Relaxed surfaces of FeBePt2 (I4/mmm)

Miller indices refer to the conventional cell with roughly a = 3.9 Å, c = 6.8 Å. A slab's termination, or an adsorbate's site, needn't be the most stable one. Unless it was free, the lattice is the bulk crystal's, which may come from another functional.

A (112) slab (5 Be, 5 Fe and 10 Pt atoms, net moment 19.4 μB), relaxed in r2SCAN:
20
Lattice="4.391 0 0 0 5.5234 0 0 0 22.8084" pbc="T T F"
Fe 0.374 0 6.988
Pt 2.582 1.375 7.23
Be 0.352 2.762 7.244
Pt 2.582 4.148 7.23
Be 2.674 0 9.173
Pt 0.469 1.371 9.239
Pt 0.469 4.153 9.239
Fe 2.654 2.762 9.305
Fe 0.917 0 11.404
Pt 3.113 1.368 11.404
Be 0.917 2.762 11.404
Pt 3.113 4.155 11.404
Fe 3.571 2.762 13.503
Be 3.551 0 13.636
Pt 1.365 1.371 13.569
Pt 1.365 4.153 13.569
Pt 3.643 1.375 15.578
Be 1.482 2.762 15.565
Pt 3.643 4.148 15.578
Fe 1.46 0 15.82

A (001) slab (8 Be, 8 Fe and 16 Pt atoms, net moment 32 μB), relaxed in r2SCAN:
32
Lattice="5.5234 0 0 0 5.5234 0 0 0 27.8753" pbc="T T F"
Fe 0 0 7.325
Be 2.762 0 7.792
Pt 1.378 1.428 8.866
Pt 4.145 1.428 8.866
Pt 1.378 4.095 8.866
Pt 4.145 4.095 8.866
Be 0 0 10.376
Fe 2.762 0 10.513
Be 2.762 2.762 10.541
Fe 0 2.762 10.576
Pt 1.381 1.369 12.235
Pt 4.143 1.369 12.235
Pt 1.381 4.154 12.235
Pt 4.143 4.154 12.235
Be 0 2.762 13.92
Fe 2.762 2.762 13.919
Fe 0 0 13.956
Be 2.762 0 13.955
Pt 1.381 1.392 15.64
Pt 4.142 1.392 15.64
Pt 1.381 4.131 15.64
Pt 4.142 4.131 15.64
Be 0 0 17.334
Fe 2.762 0 17.3
Fe 0 2.762 17.362
Be 2.762 2.762 17.499
Pt 1.384 1.333 19.01
Pt 4.14 1.333 19.01
Pt 1.384 4.19 19.01
Pt 4.14 4.19 19.01
Be 0 2.762 20.083
Fe 2.762 2.762 20.551

A (114) slab (16 Be, 16 Fe and 32 Pt atoms, net moment 62.5 μB), relaxed in r2SCAN:
64
Lattice="5.5234 0 0 0 12.9864 0 0 0 25.8357" pbc="T T F"
Fe 0 0.52 7.182
Be 2.762 0.687 7.631
Pt 1.362 8.715 7.99
Pt 4.161 8.715 7.99
Pt 1.365 2.413 8.123
Pt 4.159 2.413 8.123
Fe 0 4.493 8.418
Fe 2.762 10.635 8.529
Be 2.762 4.346 8.716
Be 0 10.562 8.685
Pt 1.355 12.64 9.131
Pt 4.168 12.64 9.131
Pt 1.397 6.321 9.387
Pt 4.127 6.321 9.387
Be 0 1.879 10.049
Fe 0 8.376 10.036
Be 2.762 8.371 9.952
Fe 2.762 1.681 10.118
Pt 1.377 3.847 10.681
Pt 4.147 3.847 10.681
Pt 1.387 10.446 10.85
Pt 4.137 10.446 10.85
Be 0 5.952 11.352
Fe 0 12.554 11.373
Fe 2.762 5.891 11.504
Be 2.762 12.424 11.456
Pt 1.388 7.986 12.158
Pt 4.135 7.986 12.158
Pt 1.382 1.559 12.276
Pt 4.141 1.559 12.276
Fe 0 3.678 12.847
Be 2.762 3.605 12.882
Fe 2.762 9.994 12.989
Be 0 10.067 12.953
Pt 1.38 12.114 13.56
Pt 4.144 12.114 13.56
Pt 1.374 5.686 13.678
Pt 4.15 5.686 13.678
Fe 0 7.781 14.332
Be 0 1.249 14.38
Fe 2.762 1.118 14.463
Be 2.762 7.721 14.484
Pt 1.375 3.226 14.986
Pt 4.148 3.226 14.986
Pt 1.385 9.826 15.155
Pt 4.138 9.826 15.155
Fe 0 11.991 15.717
Fe 2.762 5.296 15.799
Be 2.762 11.794 15.787
Be 0 5.301 15.883
Pt 1.365 7.351 16.448
Pt 4.158 7.351 16.448
Pt 1.407 1.033 16.705
Pt 4.117 1.033 16.705
Be 0 9.327 17.12
Be 2.762 3.11 17.151
Fe 0 3.038 17.307
Fe 2.762 9.179 17.418
Pt 1.397 11.26 17.712
Pt 4.126 11.26 17.712
Pt 1.399 4.958 17.845
Pt 4.124 4.958 17.845
Be 0 12.985 18.205
Fe 2.762 0.166 18.654

A (213) slab (16 Be, 16 Fe and 32 Pt atoms, net moment 60.6 μB), relaxed in r2SCAN with the first 22 atoms held:
64
Lattice="8.7821 0 0 1.7369 8.5588 0 0 0 25.305" pbc="T T F"
Pt 3.113 5.606 10.92
Pt 7.504 5.606 10.92
Be 5.308 6.943 11.267
Be 9.699 6.943 11.267
Pt 3.113 8.28 11.613
Pt 7.504 8.28 11.613
Fe 3.571 1.057 11.96
Fe 7.962 1.057 11.96
Pt 1.376 2.394 12.306
Pt 5.767 2.394 12.306
Be 3.571 3.731 12.652
Be 7.962 3.731 12.652
Pt 1.376 5.068 12.999
Pt 5.767 5.068 12.999
Fe 3.571 6.404 13.345
Fe 7.962 6.404 13.345
Pt 5.767 7.741 13.692
Pt 10.158 7.741 13.692
Be 1.834 0.519 14.038
Be 6.225 0.519 14.038
Pt 4.03 1.856 14.385
Pt 8.421 1.856 14.385
Be 4.891 8.174 7.514
Pt 1.023 0.859 7.715
Pt 5.235 0.886 7.745
Fe 7.488 2.137 7.714
Fe 3.096 2.244 7.726
Pt 0.866 3.491 8.275
Pt 5.317 3.517 8.273
Be 7.392 4.743 8.619
Be 2.951 4.765 8.622
Pt 5.068 6.151 8.864
Pt 9.489 6.103 8.966
Fe 2.841 7.377 9.04
Fe 7.253 7.359 8.995
Pt 7.648 0.233 9.493
Pt 3.268 0.238 9.647
Be 1.018 1.588 9.875
Be 5.434 1.588 9.904
Pt 3.147 2.929 10.226
Pt 7.533 2.916 10.213
Fe 0.924 4.258 10.625
Fe 5.322 4.277 10.614
Fe 1.828 3.203 14.68
Fe 6.212 3.185 14.691
Pt 4 4.545 15.092
Pt 8.386 4.533 15.079
Be 1.734 5.874 15.43
Be 6.099 5.874 15.401
Pt 8.266 7.224 15.658
Pt 3.886 7.229 15.812
Fe 4.28 0.102 16.31
Fe 8.692 0.085 16.265
Pt 2.045 1.358 16.339
Pt 6.466 1.31 16.441
Be 4.141 2.718 16.686
Be 8.583 2.697 16.683
Pt 6.217 3.945 17.032
Pt 1.886 3.971 17.03
Fe 8.437 5.218 17.579
Fe 4.045 5.325 17.591
Pt 1.729 6.603 17.59
Pt 6.298 6.576 17.56
Be 8.38 7.846 17.791
